Relaxed structures: P4/mbm Mo3B2(100) on Fm-3m Li2Te(110)

6 cells of Mo3B2(100) on 4 of Li2Te(110), with [001] along [001]; the film is strained by +3.2% and +1.7% in the plane and −1.3% along its normal. The learned potential PET-MAD placed the film on the substrate, for up to three pairs of terminations. DFT then relaxed up to 6 Å on each side of the interface, with the rest of the substrate held and the rest of the film rigid, and the same atoms of each slab alone.

The interface (48 B, 64 Li, 72 Mo and 32 Te atoms), relaxed in r2SCAN+rVV10:
216
Lattice="0 6.484 0 -18.3396 0 0 0 0 43.2" pbc="T T F"
Te -16.039 3.242 7.346
Te -11.454 3.242 7.346
Te -6.869 3.242 7.346
Te -2.284 3.242 7.346
Li -18.331 1.809 7.518
Li -13.746 1.809 7.518
Li -9.161 1.809 7.518
Li -4.576 1.809 7.518
Li -18.333 4.674 7.52
Li -13.748 4.674 7.52
Li -9.163 4.674 7.52
Li -4.578 4.674 7.52
Te -18.337 0 9.607
Te -13.752 0 9.607
Te -9.167 0 9.607
Te -4.582 0 9.607
Li -16.046 1.647 9.624
Li -11.461 1.647 9.624
Li -6.876 1.647 9.624
Li -2.291 1.647 9.624
Li -16.046 4.837 9.619
Li -11.461 4.837 9.619
Li -6.877 4.837 9.619
Li -2.292 4.837 9.619
Li -13.755 1.621 11.914
Li -9.17 1.621 11.914
Li -4.585 1.621 11.914
Li 0 1.621 11.914
Te -16.047 3.242 11.914
Te -11.462 3.242 11.914
Te -6.877 3.242 11.914
Te -2.292 3.242 11.914
Li -13.755 4.863 11.914
Li -9.17 4.863 11.914
Li -4.585 4.863 11.914
Li 0 4.863 11.914
Te -13.755 0 14.206
Te -9.17 0 14.206
Te -4.585 0 14.206
Te 0 0 14.206
Li -16.047 1.621 14.206
Li -11.462 1.621 14.206
Li -6.877 1.621 14.206
Li -2.292 1.621 14.206
Li -16.047 4.863 14.206
Li -11.462 4.863 14.206
Li -6.877 4.863 14.206
Li -2.292 4.863 14.206
Li -13.755 1.621 16.499
Li -9.17 1.621 16.499
Li -4.585 1.621 16.499
Li 0 1.621 16.499
Te -16.047 3.242 16.499
Te -11.462 3.242 16.499
Te -6.877 3.242 16.499
Te -2.292 3.242 16.499
Li -13.755 4.863 16.499
Li -9.17 4.863 16.499
Li -4.585 4.863 16.499
Li 0 4.863 16.499
Te -13.755 0 18.791
Te -9.17 0 18.791
Te -4.585 0 18.791
Te 0 0 18.791
Li -16.047 1.621 18.791
Li -11.462 1.621 18.791
Li -6.877 1.621 18.791
Li -2.292 1.621 18.791
Li -16.047 4.863 18.791
Li -11.462 4.863 18.791
Li -6.877 4.863 18.791
Li -2.292 4.863 18.791
Li -4.537 1.938 20.572
Li -9.201 1.7 20.817
Te -6.87 3.186 20.927
Li -9.151 4.93 20.91
Te -2.327 3.268 20.98
Li -18.334 1.714 21.073
Li -4.667 4.878 21.055
Li -0.008 4.857 21.133
Li -13.659 1.765 21.188
Te -11.302 3.32 21.175
Te -16.046 3.281 21.273
Li -13.664 4.845 21.265
Li -6.393 1.259 22.929
Te -8.748 0.203 23.079
Li -8.421 3.38 23.172
Te -12.81 0.145 23.393
Te -0.431 0.134 23.415
Li -2.991 3.969 23.41
Te -5.503 5.172 23.778
Li -16.495 1.864 24.079
Li -16.48 4.961 24.108
Li -10.644 1.833 24.19
Li -10.629 4.988 24.203
Li -4.159 1.676 24.406
Mo -7.843 5.087 25.312
Mo -7.805 1.734 25.384
Mo -13.88 1.775 25.391
Mo -1.585 1.764 25.406
Mo -13.879 5.037 25.398
Mo -1.572 5.081 25.443
B -9.443 3.401 25.586
B -15.529 0.17 25.683
B -3.239 0.169 25.745
B -15.492 3.409 25.655
B -3.184 3.402 25.664
B -9.488 0.172 25.758
Mo -5.617 0.151 26.098
Mo -5.624 3.473 26.066
Mo -17.832 0.173 26.154
Mo -11.801 0.167 26.159
Mo -17.909 3.416 26.198
Mo -11.86 3.409 26.192
B -8.072 3.427 26.844
B -14.21 0.17 26.939
B -8.076 0.151 26.916
B -14.21 3.406 26.949
B -1.932 3.414 26.948
B -1.946 0.195 26.982
Mo -15.993 1.795 27.287
Mo -9.902 1.81 27.282
Mo -3.751 1.802 27.299
Mo -15.987 5.03 27.291
Mo -9.911 5.008 27.279
Mo -3.725 5.026 27.3
Mo -12.869 1.784 28.127
Mo -6.743 1.808 28.131
Mo -0.623 1.788 28.128
Mo -12.874 5.035 28.134
Mo -6.732 5.037 28.098
Mo -0.619 5.048 28.137
B -17.256 0.172 28.516
B -11.156 0.169 28.502
B -5.04 0.178 28.482
B -17.258 3.416 28.527
B -11.162 3.412 28.52
B -5.042 3.415 28.473
Mo -14.883 0.173 29.182
Mo -8.768 0.17 29.165
Mo -2.648 0.173 29.193
Mo -14.893 3.411 29.203
Mo -8.762 3.415 29.153
Mo -2.66 3.414 29.204
B -12.521 0.171 29.821
B -6.413 0.173 29.796
B -0.295 0.175 29.829
B -12.528 3.413 29.819
B -6.411 3.422 29.796
B -0.3 3.417 29.821
Mo -16.878 1.796 30.236
Mo -10.765 1.795 30.233
Mo -4.661 1.796 30.219
Mo -16.875 5.035 30.24
Mo -10.759 5.034 30.235
Mo -4.656 5.039 30.226
Mo -13.827 1.795 31.107
Mo -7.714 1.795 31.107
Mo -1.6 1.795 31.107
Mo -13.827 5.037 31.107
Mo -7.714 5.037 31.107
Mo -1.6 5.037 31.107
B -15.564 0.173 31.471
B -9.451 0.173 31.471
B -3.338 0.173 31.471
B -15.564 3.415 31.471
B -9.451 3.415 31.471
B -3.338 3.415 31.471
Mo -17.947 0.173 32.101
Mo -11.834 0.173 32.101
Mo -5.721 0.173 32.101
Mo -17.947 3.415 32.101
Mo -11.834 3.415 32.101
Mo -5.721 3.415 32.101
B -14.211 0.174 32.809
B -8.098 0.174 32.809
B -1.985 0.174 32.809
B -14.211 3.416 32.809
B -8.098 3.416 32.809
B -1.985 3.416 32.809
Mo -15.91 1.793 33.193
Mo -9.797 1.793 33.193
Mo -3.683 1.793 33.193
Mo -15.91 5.035 33.193
Mo -9.797 5.035 33.193
Mo -3.683 5.035 33.193
Mo -12.928 1.798 34.031
Mo -6.815 1.798 34.031
Mo -0.702 1.798 34.031
Mo -12.928 5.04 34.031
Mo -6.815 5.04 34.031
Mo -0.702 5.04 34.031
B -17.222 0.172 34.352
B -11.108 0.172 34.352
B -4.995 0.172 34.352
B -17.222 3.415 34.352
B -11.108 3.415 34.352
B -4.995 3.415 34.352
Mo -14.871 0.172 35.151
Mo -8.757 0.172 35.151
Mo -2.644 0.172 35.151
Mo -14.871 3.414 35.151
Mo -8.757 3.414 35.151
Mo -2.644 3.414 35.151
B -12.394 0.175 35.582
B -6.281 0.175 35.582
B -0.167 0.175 35.582
B -12.394 3.417 35.582
B -6.281 3.417 35.582
B -0.167 3.417 35.582
Mo -16.989 1.795 35.896
Mo -10.875 1.795 35.896
Mo -4.762 1.795 35.896
Mo -16.989 5.037 35.896
Mo -10.875 5.037 35.896
Mo -4.762 5.037 35.896

The strained slab of P4/mbm Mo3B2(100) alone (48 B and 72 Mo atoms), relaxed in r2SCAN+rVV10:
120
Lattice="0 6.484 0 -18.3396 0 0 0 0 24" pbc="T T F"
Mo -13.879 1.793 6.782
Mo -7.766 1.793 6.782
Mo -1.652 1.793 6.782
Mo -13.879 5.035 6.782
Mo -7.766 5.035 6.782
Mo -1.652 5.035 6.782
B -15.453 0.171 7.081
B -9.34 0.171 7.081
B -3.227 0.171 7.081
B -15.453 3.413 7.081
B -9.34 3.413 7.081
B -3.227 3.413 7.081
Mo -17.873 0.171 7.479
Mo -11.76 0.171 7.479
Mo -5.647 0.171 7.479
Mo -17.873 3.413 7.479
Mo -11.76 3.413 7.479
Mo -5.647 3.413 7.479
B -14.15 0.171 8.312
B -8.037 0.171 8.312
B -1.924 0.171 8.312
B -14.15 3.413 8.312
B -8.037 3.413 8.312
B -1.924 3.413 8.312
Mo -16.002 1.792 8.656
Mo -9.889 1.792 8.656
Mo -3.776 1.792 8.656
Mo -16.002 5.034 8.656
Mo -9.889 5.034 8.656
Mo -3.776 5.034 8.656
Mo -12.839 1.792 9.462
Mo -6.726 1.792 9.462
Mo -0.613 1.792 9.462
Mo -12.839 5.034 9.462
Mo -6.726 5.034 9.462
Mo -0.613 5.034 9.462
B -17.25 0.171 9.851
B -11.137 0.171 9.851
B -5.024 0.171 9.851
B -17.25 3.413 9.851
B -11.137 3.413 9.851
B -5.024 3.413 9.851
Mo -14.866 0.171 10.535
Mo -8.753 0.171 10.535
Mo -2.64 0.171 10.535
Mo -14.866 3.413 10.535
Mo -8.753 3.413 10.535
Mo -2.64 3.413 10.535
B -12.511 0.171 11.167
B -6.398 0.171 11.167
B -0.285 0.171 11.167
B -12.511 3.413 11.167
B -6.398 3.413 11.167
B -0.285 3.413 11.167
Mo -16.872 1.792 11.579
Mo -10.759 1.792 11.579
Mo -4.646 1.792 11.579
Mo -16.872 5.034 11.579
Mo -10.759 5.034 11.579
Mo -4.646 5.034 11.579
Mo -13.816 1.792 12.456
Mo -7.703 1.792 12.456
Mo -1.59 1.792 12.456
Mo -13.816 5.035 12.456
Mo -7.703 5.035 12.456
Mo -1.59 5.035 12.456
B -15.554 0.171 12.82
B -9.441 0.171 12.82
B -3.328 0.171 12.82
B -15.554 3.413 12.82
B -9.441 3.413 12.82
B -3.328 3.413 12.82
Mo -17.937 0.171 13.451
Mo -11.824 0.171 13.451
Mo -5.711 0.171 13.451
Mo -17.937 3.413 13.451
Mo -11.824 3.413 13.451
Mo -5.711 3.413 13.451
B -14.201 0.172 14.158
B -8.088 0.172 14.158
B -1.975 0.172 14.158
B -14.201 3.414 14.158
B -8.088 3.414 14.158
B -1.975 3.414 14.158
Mo -15.9 1.791 14.542
Mo -9.786 1.791 14.542
Mo -3.673 1.791 14.542
Mo -15.9 5.033 14.542
Mo -9.786 5.033 14.542
Mo -3.673 5.033 14.542
Mo -12.918 1.796 15.38
Mo -6.805 1.796 15.38
Mo -0.692 1.796 15.38
Mo -12.918 5.037 15.38
Mo -6.805 5.037 15.38
Mo -0.692 5.037 15.38
B -17.211 0.17 15.701
B -11.098 0.17 15.701
B -4.985 0.17 15.701
B -17.211 3.412 15.701
B -11.098 3.412 15.701
B -4.985 3.412 15.701
Mo -14.86 0.17 16.5
Mo -8.747 0.17 16.5
Mo -2.634 0.17 16.5
Mo -14.86 3.412 16.5
Mo -8.747 3.412 16.5
Mo -2.634 3.412 16.5
B -12.383 0.173 16.931
B -6.27 0.173 16.931
B -0.157 0.173 16.931
B -12.383 3.415 16.931
B -6.27 3.415 16.931
B -0.157 3.415 16.931
Mo -16.978 1.793 17.245
Mo -10.865 1.793 17.245
Mo -4.752 1.793 17.245
Mo -16.978 5.035 17.245
Mo -10.865 5.035 17.245
Mo -4.752 5.035 17.245

The interface (48 B, 64 Li, 72 Mo and 32 Te atoms), relaxed in r2SCAN+rVV10:
216
Lattice="0 6.484 0 -18.3396 0 0 0 0 43.2" pbc="T T F"
Te -16.039 3.242 7.26
Te -11.454 3.242 7.26
Te -6.869 3.242 7.26
Te -2.284 3.242 7.26
Li -18.331 1.809 7.433
Li -13.746 1.809 7.433
Li -9.161 1.809 7.433
Li -4.576 1.809 7.433
Li -18.333 4.674 7.434
Li -13.748 4.674 7.434
Li -9.163 4.674 7.434
Li -4.578 4.674 7.434
Te -18.337 0 9.521
Te -13.752 0 9.521
Te -9.167 0 9.521
Te -4.582 0 9.521
Li -16.046 1.647 9.538
Li -11.461 1.647 9.538
Li -6.876 1.647 9.538
Li -2.291 1.647 9.538
Li -16.046 4.837 9.534
Li -11.461 4.837 9.534
Li -6.877 4.837 9.534
Li -2.292 4.837 9.534
Li -13.755 1.621 11.828
Li -9.17 1.621 11.828
Li -4.585 1.621 11.828
Li 0 1.621 11.828
Te -16.047 3.242 11.828
Te -11.462 3.242 11.828
Te -6.877 3.242 11.828
Te -2.292 3.242 11.828
Li -13.755 4.863 11.828
Li -9.17 4.863 11.828
Li -4.585 4.863 11.828
Li 0 4.863 11.828
Te -13.755 0 14.121
Te -9.17 0 14.121
Te -4.585 0 14.121
Te 0 0 14.121
Li -16.047 1.621 14.121
Li -11.462 1.621 14.121
Li -6.877 1.621 14.121
Li -2.292 1.621 14.121
Li -16.047 4.863 14.121
Li -11.462 4.863 14.121
Li -6.877 4.863 14.121
Li -2.292 4.863 14.121
Li -13.755 1.621 16.413
Li -9.17 1.621 16.413
Li -4.585 1.621 16.413
Li 0 1.621 16.413
Te -16.047 3.242 16.413
Te -11.462 3.242 16.413
Te -6.877 3.242 16.413
Te -2.292 3.242 16.413
Li -13.755 4.863 16.413
Li -9.17 4.863 16.413
Li -4.585 4.863 16.413
Li 0 4.863 16.413
Te -13.755 0 18.706
Te -9.17 0 18.706
Te -4.585 0 18.706
Te 0 0 18.706
Li -16.047 1.621 18.706
Li -11.462 1.621 18.706
Li -6.877 1.621 18.706
Li -2.292 1.621 18.706
Li -16.047 4.863 18.706
Li -11.462 4.863 18.706
Li -6.877 4.863 18.706
Li -2.292 4.863 18.706
Te -11.482 3.284 20.816
Li -13.797 1.713 20.931
Li -0.028 1.713 20.915
Li -13.878 4.766 20.912
Li -0.018 4.764 20.917
Li -9.136 1.656 20.963
Li -4.655 1.706 20.967
Te -16.04 3.224 21.023
Li -4.66 4.779 20.972
Li -9.082 4.856 20.983
Te -6.963 3.235 21.09
Te -2.341 3.244 21.066
Li -11.645 6.251 21.197
Te -18.317 0.001 22.978
Te -4.682 0.006 23.144
Te -13.576 6.478 23.087
Te -10.034 0.051 23.317
Li -10.553 3.21 23.279
Li -2.432 1.711 23.616
Li -15.517 1.789 23.585
Li -15.573 4.732 23.558
Li -2.423 4.796 23.612
Li -7.651 3.248 24.093
Li -7.562 0.007 24.185
Mo -11.977 1.486 25.054
Mo -11.969 5.016 25.051
Mo -18.001 1.616 25.171
Mo -5.569 1.651 25.168
Mo -5.568 4.845 25.166
Mo -18.003 4.881 25.174
B -7.861 1.654 25.815
B -7.863 4.845 25.813
B -14.09 1.64 25.865
B -1.788 1.628 25.886
B -14.085 4.863 25.863
B -1.79 4.87 25.887
Mo -9.792 0.006 26.138
Mo -15.901 0.007 26.234
Mo -3.625 0.006 26.183
Mo -16.001 3.25 26.204
Mo -3.722 3.249 26.231
Mo -9.813 3.25 26.192
Mo -12.815 3.251 26.946
Mo -12.803 0.009 27.015
Mo -6.676 0.007 27.01
Mo -0.543 0.008 27.045
Mo -6.688 3.25 27.033
Mo -0.59 3.249 27.063
B -11.07 1.627 27.298
B -11.07 4.874 27.298
B -17.188 1.632 27.387
B -4.939 1.615 27.381
B -17.187 4.867 27.389
B -4.939 4.883 27.381
Mo -14.823 1.627 28.046
Mo -8.701 1.617 27.99
Mo -2.588 1.614 28.048
Mo -14.822 4.873 28.045
Mo -8.701 4.882 27.99
Mo -2.589 4.884 28.048
B -12.438 1.636 28.712
B -6.33 1.621 28.735
B -12.438 4.864 28.711
B -6.33 4.878 28.735
B -0.208 1.624 28.756
B -0.208 4.874 28.757
Mo -10.738 3.25 29.047
Mo -16.831 0.008 29.09
Mo -10.718 0.008 29.066
Mo -4.612 0.008 29.089
Mo -16.83 3.25 29.091
Mo -4.611 3.25 29.091
Mo -13.772 0.007 29.968
Mo -7.675 0.007 29.964
Mo -1.561 0.007 29.979
Mo -13.783 3.249 29.957
Mo -7.689 3.249 29.972
Mo -1.574 3.249 29.984
B -15.507 1.627 30.344
B -9.399 1.628 30.319
B -3.287 1.63 30.347
B -15.507 4.871 30.343
B -9.399 4.87 30.32
B -3.287 4.868 30.347
Mo -17.885 1.629 31.012
Mo -11.772 1.629 31.012
Mo -5.659 1.629 31.012
Mo -17.885 4.871 31.012
Mo -11.772 4.871 31.012
Mo -5.659 4.871 31.012
B -14.136 1.629 31.677
B -8.023 1.629 31.677
B -1.91 1.629 31.677
B -14.136 4.871 31.677
B -8.023 4.871 31.677
B -1.91 4.871 31.677
Mo -15.915 0.006 32.01
Mo -9.801 0.006 32.01
Mo -3.688 0.006 32.01
Mo -15.915 3.248 32.01
Mo -9.801 3.248 32.01
Mo -3.688 3.248 32.01
Mo -12.787 0.01 32.913
Mo -6.674 0.01 32.913
Mo -0.561 0.01 32.913
Mo -12.787 3.252 32.913
Mo -6.674 3.252 32.913
Mo -0.561 3.252 32.913
B -17.181 1.628 33.376
B -11.068 1.628 33.376
B -4.955 1.628 33.376
B -17.181 4.87 33.376
B -11.068 4.87 33.376
B -4.955 4.87 33.376
Mo -14.806 1.625 33.928
Mo -8.693 1.625 33.928
Mo -2.58 1.625 33.928
Mo -14.806 4.867 33.928
Mo -8.693 4.867 33.928
Mo -2.58 4.867 33.928
B -12.452 1.627 34.67
B -6.339 1.627 34.67
B -0.226 1.627 34.67
B -12.452 4.869 34.67
B -6.339 4.869 34.67
B -0.226 4.869 34.67
Mo -16.839 0.009 35.044
Mo -10.726 0.009 35.044
Mo -4.613 0.009 35.044
Mo -16.839 3.251 35.044
Mo -10.726 3.251 35.044
Mo -4.613 3.251 35.044
Mo -13.882 0.002 35.738
Mo -7.769 0.002 35.738
Mo -1.655 0.002 35.738
Mo -13.882 3.244 35.738
Mo -7.769 3.244 35.738
Mo -1.655 3.244 35.738
B -15.442 1.63 36.048
B -9.328 1.63 36.048
B -3.215 1.63 36.048
B -15.442 4.872 36.048
B -9.328 4.872 36.048
B -3.215 4.872 36.048

The strained slab of P4/mbm Mo3B2(100) alone (48 B and 72 Mo atoms), relaxed in r2SCAN+rVV10:
120
Lattice="0 6.484 0 -18.3396 0 0 0 0 24" pbc="T T F"
Mo -17.978 1.63 6.562
Mo -11.865 1.63 6.562
Mo -5.752 1.63 6.562
Mo -17.978 4.872 6.562
Mo -11.865 4.872 6.562
Mo -5.752 4.872 6.562
B -14.071 1.629 7.256
B -7.958 1.629 7.256
B -1.844 1.629 7.256
B -14.071 4.871 7.256
B -7.958 4.871 7.256
B -1.844 4.871 7.256
Mo -15.949 0.009 7.578
Mo -9.836 0.009 7.578
Mo -3.722 0.009 7.578
Mo -15.949 3.251 7.578
Mo -9.836 3.251 7.578
Mo -3.722 3.251 7.578
Mo -12.822 0.008 8.364
Mo -6.709 0.008 8.364
Mo -0.596 0.008 8.364
Mo -12.822 3.25 8.364
Mo -6.709 3.25 8.364
Mo -0.596 3.25 8.364
B -17.202 1.629 8.744
B -11.089 1.629 8.744
B -4.976 1.629 8.744
B -17.202 4.871 8.744
B -11.089 4.871 8.744
B -4.976 4.871 8.744
Mo -14.843 1.629 9.421
Mo -8.729 1.629 9.421
Mo -2.616 1.629 9.421
Mo -14.843 4.871 9.421
Mo -8.729 4.871 9.421
Mo -2.616 4.871 9.421
B -12.476 1.629 10.115
B -6.362 1.629 10.115
B -0.249 1.629 10.115
B -12.476 4.871 10.115
B -6.362 4.871 10.115
B -0.249 4.871 10.115
Mo -16.881 0.009 10.455
Mo -10.768 0.009 10.455
Mo -4.654 0.009 10.455
Mo -16.881 3.251 10.455
Mo -10.768 3.251 10.455
Mo -4.654 3.251 10.455
Mo -13.825 0.008 11.35
Mo -7.711 0.008 11.35
Mo -1.598 0.008 11.35
Mo -13.825 3.25 11.35
Mo -7.711 3.25 11.35
Mo -1.598 3.25 11.35
B -15.549 1.629 11.723
B -9.436 1.629 11.723
B -3.323 1.629 11.723
B -15.549 4.871 11.723
B -9.436 4.871 11.723
B -3.323 4.871 11.723
Mo -17.921 1.63 12.393
Mo -11.808 1.63 12.393
Mo -5.695 1.63 12.393
Mo -17.921 4.872 12.393
Mo -11.808 4.872 12.393
Mo -5.695 4.872 12.393
B -14.172 1.629 13.058
B -8.059 1.629 13.058
B -1.946 1.629 13.058
B -14.172 4.872 13.058
B -8.059 4.872 13.058
B -1.946 4.872 13.058
Mo -15.951 0.006 13.39
Mo -9.837 0.006 13.39
Mo -3.724 0.006 13.39
Mo -15.951 3.248 13.39
Mo -9.837 3.248 13.39
Mo -3.724 3.248 13.39
Mo -12.823 0.011 14.294
Mo -6.71 0.011 14.294
Mo -0.597 0.011 14.294
Mo -12.823 3.253 14.294
Mo -6.71 3.253 14.294
Mo -0.597 3.253 14.294
B -17.218 1.629 14.757
B -11.104 1.629 14.757
B -4.991 1.629 14.757
B -17.218 4.871 14.757
B -11.104 4.871 14.757
B -4.991 4.871 14.757
Mo -14.842 1.626 15.309
Mo -8.729 1.626 15.309
Mo -2.616 1.626 15.309
Mo -14.842 4.868 15.309
Mo -8.729 4.868 15.309
Mo -2.616 4.868 15.309
B -12.488 1.628 16.051
B -6.375 1.628 16.051
B -0.262 1.628 16.051
B -12.488 4.87 16.051
B -6.375 4.87 16.051
B -0.262 4.87 16.051
Mo -16.875 0.01 16.424
Mo -10.762 0.01 16.424
Mo -4.649 0.01 16.424
Mo -16.875 3.252 16.424
Mo -10.762 3.252 16.424
Mo -4.649 3.252 16.424
Mo -13.918 0.002 17.119
Mo -7.805 0.002 17.119
Mo -1.691 0.002 17.119
Mo -13.918 3.244 17.119
Mo -7.805 3.244 17.119
Mo -1.691 3.244 17.119
B -15.478 1.63 17.429
B -9.364 1.63 17.429
B -3.251 1.63 17.429
B -15.478 4.872 17.429
B -9.364 4.872 17.429
B -3.251 4.872 17.429

The interface (48 B, 64 Li, 72 Mo and 32 Te atoms), relaxed in r2SCAN+rVV10:
216
Lattice="0 6.484 0 -18.3396 0 0 0 0 43.2" pbc="T T F"
Te -16.039 3.242 7.221
Te -11.454 3.242 7.221
Te -6.869 3.242 7.221
Te -2.284 3.242 7.221
Li -18.331 1.809 7.394
Li -13.746 1.809 7.394
Li -9.161 1.809 7.394
Li -4.576 1.809 7.394
Li -18.333 4.674 7.396
Li -13.748 4.674 7.396
Li -9.163 4.674 7.396
Li -4.578 4.674 7.396
Te -18.337 0 9.482
Te -13.752 0 9.482
Te -9.167 0 9.482
Te -4.582 0 9.482
Li -16.046 1.647 9.499
Li -11.461 1.647 9.499
Li -6.876 1.647 9.499
Li -2.291 1.647 9.499
Li -16.046 4.837 9.495
Li -11.461 4.837 9.495
Li -6.877 4.837 9.495
Li -2.292 4.837 9.495
Li -13.755 1.621 11.789
Li -9.17 1.621 11.789
Li -4.585 1.621 11.789
Li 0 1.621 11.789
Te -16.047 3.242 11.789
Te -11.462 3.242 11.789
Te -6.877 3.242 11.789
Te -2.292 3.242 11.789
Li -13.755 4.863 11.789
Li -9.17 4.863 11.789
Li -4.585 4.863 11.789
Li 0 4.863 11.789
Te -13.755 0 14.082
Te -9.17 0 14.082
Te -4.585 0 14.082
Te 0 0 14.082
Li -16.047 1.621 14.082
Li -11.462 1.621 14.082
Li -6.877 1.621 14.082
Li -2.292 1.621 14.082
Li -16.047 4.863 14.082
Li -11.462 4.863 14.082
Li -6.877 4.863 14.082
Li -2.292 4.863 14.082
Li -13.755 1.621 16.374
Li -9.17 1.621 16.374
Li -4.585 1.621 16.374
Li 0 1.621 16.374
Te -16.047 3.242 16.374
Te -11.462 3.242 16.374
Te -6.877 3.242 16.374
Te -2.292 3.242 16.374
Li -13.755 4.863 16.374
Li -9.17 4.863 16.374
Li -4.585 4.863 16.374
Li 0 4.863 16.374
Te -13.755 0 18.667
Te -9.17 0 18.667
Te -4.585 0 18.667
Te 0 0 18.667
Li -16.047 1.621 18.667
Li -11.462 1.621 18.667
Li -6.877 1.621 18.667
Li -2.292 1.621 18.667
Li -16.047 4.863 18.667
Li -11.462 4.863 18.667
Li -6.877 4.863 18.667
Li -2.292 4.863 18.667
Li -4.572 1.893 20.723
Li -9.194 4.633 20.713
Li -0.015 1.822 20.858
Te -11.407 3.013 20.867
Te -16.001 3.281 20.918
Li -13.673 4.705 20.892
Li -13.763 1.497 20.995
Li -9.001 1.554 20.951
Te -6.91 3.285 20.962
Te -2.328 3.454 20.999
Li -4.718 4.972 21.045
Li -0.004 4.998 21.026
Li -11.264 1.189 23.029
Te -0.107 0.385 23.142
Te -4.901 0.591 23.134
Li -11.628 4.066 23.214
Li -16.068 5.119 23.152
Te -9.348 5.749 23.346
Te -13.491 6.09 23.309
Li -15.552 2.137 23.381
Li -2.497 2.177 23.437
Li -2.6 5.316 23.403
Li -7.275 3.871 23.93
Li -7.397 0.879 24.177
B -3.537 0.702 25.092
B -9.857 0.903 25.057
B -16.045 3.909 25.135
B -9.888 3.901 25.113
B -3.636 3.941 25.144
B -15.951 0.716 25.228
Mo -17.592 2.181 25.411
Mo -11.484 5.686 25.368
Mo -5.342 2.319 25.489
Mo -17.613 5.609 25.49
Mo -5.33 5.574 25.498
Mo -11.519 2.391 25.553
Mo -14.561 5.635 26.075
Mo -14.577 2.403 26.209
Mo -8.493 2.384 26.227
Mo -2.318 2.361 26.232
Mo -2.31 5.544 26.242
Mo -8.479 5.589 26.154
B -6.747 0.735 26.502
B -12.873 4.003 26.531
B -6.738 3.962 26.479
B -0.612 0.713 26.593
B -12.871 0.761 26.551
B -0.604 3.948 26.552
Mo -4.351 0.716 27.222
Mo -16.592 0.702 27.327
Mo -10.492 0.7 27.256
Mo -16.593 3.98 27.285
Mo -10.511 4.016 27.286
Mo -4.347 3.964 27.279
B -14.219 0.73 27.846
B -8.098 0.727 27.847
B -14.218 4.005 27.84
B -8.091 3.993 27.849
B -1.976 0.72 27.875
B -1.951 3.959 27.894
Mo -6.386 2.347 28.27
Mo -12.485 2.363 28.313
Mo -0.233 2.357 28.304
Mo -12.502 5.6 28.283
Mo -6.396 5.601 28.262
Mo -0.249 5.577 28.33
Mo -15.512 2.349 29.203
Mo -3.279 2.34 29.196
Mo -9.391 2.355 29.187
Mo -15.514 5.583 29.197
Mo -9.401 5.607 29.196
Mo -3.286 5.6 29.203
B -11.164 0.737 29.533
B -5.06 0.729 29.524
B -17.271 3.968 29.542
B -11.162 3.975 29.538
B -5.06 3.975 29.52
B -17.281 0.73 29.562
Mo -13.538 0.732 30.21
Mo -7.425 0.732 30.21
Mo -1.312 0.732 30.21
Mo -13.538 3.974 30.21
Mo -7.425 3.974 30.21
Mo -1.312 3.974 30.21
B -15.91 0.731 30.881
B -9.797 0.731 30.881
B -3.684 0.731 30.881
B -15.91 3.973 30.881
B -9.797 3.973 30.881
B -3.684 3.973 30.881
Mo -17.65 2.352 31.228
Mo -11.537 2.352 31.228
Mo -5.423 2.352 31.228
Mo -17.65 5.595 31.228
Mo -11.537 5.595 31.228
Mo -5.423 5.595 31.228
Mo -14.577 2.353 32.144
Mo -8.464 2.353 32.144
Mo -2.351 2.353 32.144
Mo -14.577 5.595 32.144
Mo -8.464 5.595 32.144
Mo -2.351 5.595 32.144
B -12.863 0.731 32.478
B -6.75 0.731 32.478
B -0.637 0.731 32.478
B -12.863 3.973 32.478
B -6.75 3.973 32.478
B -0.637 3.973 32.478
Mo -16.601 0.731 33.166
Mo -10.488 0.731 33.166
Mo -4.374 0.731 33.166
Mo -16.601 3.974 33.166
Mo -10.488 3.974 33.166
Mo -4.374 3.974 33.166
B -14.28 0.729 33.876
B -8.167 0.729 33.876
B -2.053 0.729 33.876
B -14.28 3.971 33.876
B -8.167 3.971 33.876
B -2.053 3.971 33.876
Mo -12.551 2.349 34.234
Mo -6.438 2.349 34.234
Mo -0.325 2.349 34.234
Mo -12.551 5.591 34.234
Mo -6.438 5.591 34.234
Mo -0.325 5.591 34.234
Mo -15.588 2.35 34.994
Mo -9.475 2.35 34.994
Mo -3.362 2.35 34.994
Mo -15.588 5.592 34.994
Mo -9.475 5.592 34.994
Mo -3.362 5.592 34.994
B -17.372 0.726 35.36
B -11.259 0.726 35.36
B -5.146 0.726 35.36
B -17.372 3.968 35.36
B -11.259 3.968 35.36
B -5.146 3.968 35.36
Mo -13.401 0.736 36.023
Mo -7.288 0.736 36.023
Mo -1.174 0.736 36.023
Mo -13.401 3.978 36.023
Mo -7.288 3.978 36.023
Mo -1.174 3.978 36.023
